Relaxed surfaces of PrNiSb2 (P4/nmm)

Miller indices refer to the conventional cell with roughly a = 4.4 Å, c = 9.9 Å. A slab's termination, or an adsorbate's site, needn't be the most stable one. Unless it was free, the lattice is the bulk crystal's, which may come from another functional.

A (101) slab (4 Ni, 4 Pr and 8 Sb atoms), relaxed in RPBE:
16
Lattice="4.4596 0 0 0 10.9286 0 0 0 22.7293" pbc="T T F"
Sb 1.115 7.9 7.642
Sb 1.115 3.004 8.283
Ni 3.345 8.549 8.628
Pr 3.345 5.7 9.26
Pr 1.115 10.778 9.414
Sb 3.345 2.418 10.157
Ni 1.115 7.814 10.272
Sb 3.345 8.969 11.084
Sb 1.115 5.609 11.645
Ni 3.345 6.764 12.457
Sb 1.115 1.232 12.572
Pr 3.345 3.8 13.315
Pr 1.115 8.878 13.47
Ni 1.115 6.029 14.102
Sb 3.345 0.645 14.446
Sb 3.345 6.678 15.087

A (101) slab with C added as an adsorbate (1 C, 8 Ni, 8 Pr and 16 Sb atoms), relaxed in RPBE with the first 16 atoms held:
33
Lattice="8.9192 0 0 0 10.9286 0 0 0 22.7293" pbc="T T F"
Sb 1.115 7.9 6.392
Sb 5.575 7.9 6.392
Sb 1.115 3.004 7.033
Sb 5.575 3.004 7.033
Ni 3.345 8.549 7.378
Ni 7.804 8.549 7.378
Pr 3.345 5.7 8.01
Pr 7.804 5.7 8.01
Pr 1.115 10.778 8.164
Pr 5.575 10.778 8.164
Sb 3.345 2.418 8.907
Sb 7.804 2.418 8.907
Ni 1.115 7.814 9.022
Ni 5.575 7.814 9.022
Sb 3.345 8.969 9.834
Sb 7.804 8.969 9.834
Sb 1.145 5.649 10.486
Sb 5.544 5.649 10.486
Ni 7.804 6.756 10.994
Sb 1.099 1.234 11.319
Sb 5.591 1.234 11.319
Ni 3.345 6.844 11.444
Pr 3.345 3.672 11.933
Pr 7.804 3.866 12.072
Pr 1.03 8.945 12.223
Pr 5.659 8.945 12.223
Ni 1.454 6.077 13.032
Ni 5.235 6.077 13.032
C 3.345 5.814 13.127
Sb 3.345 0.641 13.196
Sb 7.804 0.714 13.211
Sb 7.804 6.72 13.642
Sb 3.345 7.646 14.284

A (101) slab with C added as an adsorbate (1 C, 8 Ni, 8 Pr and 16 Sb atoms), relaxed in RPBE with the first 16 atoms held:
33
Lattice="8.9192 0 0 0 10.9286 0 0 0 22.7293" pbc="T T F"
Sb 1.115 7.9 6.392
Sb 5.575 7.9 6.392
Sb 1.115 3.004 7.033
Sb 5.575 3.004 7.033
Ni 3.345 8.549 7.378
Ni 7.804 8.549 7.378
Pr 3.345 5.7 8.01
Pr 7.804 5.7 8.01
Pr 1.115 10.778 8.164
Pr 5.575 10.778 8.164
Sb 3.345 2.418 8.907
Sb 7.804 2.418 8.907
Ni 1.115 7.814 9.022
Ni 5.575 7.814 9.022
Sb 3.345 8.969 9.834
Sb 7.804 8.969 9.834
Sb 1.116 5.523 10.32
Sb 5.564 5.711 10.546
Ni 7.93 6.813 11.096
Sb 1.094 1.18 11.339
Sb 5.571 1.278 11.312
Ni 3.18 6.796 11.376
Pr 3.313 3.776 12.047
Pr 7.777 3.782 12.016
Pr 5.541 8.993 12.208
Pr 1.234 8.774 12.348
Ni 0.881 5.938 12.8
Ni 5.052 6.135 13.053
C 3.742 7.474 13.059
Sb 3.352 0.684 13.203
Sb 7.78 0.673 13.211
Sb 7.502 6.627 13.656
Sb 2.722 6.157 14.48

A (101) slab with O added as an adsorbate (8 Ni, 1 O, 8 Pr and 16 Sb atoms), relaxed in RPBE with the first 16 atoms held:
33
Lattice="8.9192 0 0 0 10.9286 0 0 0 22.7293" pbc="T T F"
Sb 1.115 7.9 6.392
Sb 5.575 7.9 6.392
Sb 1.115 3.004 7.033
Sb 5.575 3.004 7.033
Ni 3.345 8.549 7.378
Ni 7.804 8.549 7.378
Pr 3.345 5.7 8.01
Pr 7.804 5.7 8.01
Pr 1.115 10.778 8.164
Pr 5.575 10.778 8.164
Sb 3.345 2.418 8.907
Sb 7.804 2.418 8.907
Ni 1.115 7.814 9.022
Ni 5.575 7.814 9.022
Sb 3.345 8.969 9.834
Sb 7.804 8.969 9.834
Sb 5.575 5.606 10.431
Sb 1.115 5.732 10.453
Sb 1.115 1.144 11.248
Ni 3.395 6.748 11.242
Ni 7.754 6.748 11.243
Sb 5.575 1.297 11.354
Pr 1.115 8.859 12.23
Pr 5.574 8.988 12.185
Pr 3.059 3.801 12.312
Pr 8.09 3.801 12.312
Ni 5.574 6.106 12.863
Ni 1.115 6.029 13.082
Sb 3.324 0.584 13.158
Sb 7.825 0.583 13.158
O 1.115 4.046 13.38
Sb 3.396 6.948 13.817
Sb 7.753 6.948 13.817

A (101) slab (8 Ni, 8 Pr and 16 Sb atoms), relaxed in RPBE with the first 16 atoms held:
32
Lattice="8.9192 0 0 0 10.9286 0 0 0 22.7293" pbc="T T F"
Sb 1.115 7.9 6.392
Sb 5.575 7.9 6.392
Sb 1.115 3.004 7.033
Sb 5.575 3.004 7.033
Ni 3.345 8.549 7.378
Ni 7.804 8.549 7.378
Pr 3.345 5.7 8.01
Pr 7.804 5.7 8.01
Pr 1.115 10.778 8.164
Pr 5.575 10.778 8.164
Sb 3.345 2.418 8.907
Sb 7.804 2.418 8.907
Ni 1.115 7.814 9.022
Ni 5.575 7.814 9.022
Sb 3.345 8.969 9.834
Sb 7.804 8.969 9.834
Sb 1.115 5.617 10.398
Sb 5.575 5.615 10.396
Ni 3.346 6.769 11.204
Ni 7.803 6.769 11.204
Sb 1.115 1.231 11.326
Sb 5.575 1.232 11.326
Pr 3.344 3.808 12.075
Pr 7.805 3.808 12.075
Pr 1.115 8.869 12.221
Pr 5.575 8.87 12.221
Ni 1.115 6.019 12.859
Ni 5.574 6.022 12.856
Sb 3.345 0.651 13.196
Sb 7.804 0.651 13.196
Sb 3.345 6.68 13.835
Sb 7.804 6.68 13.835
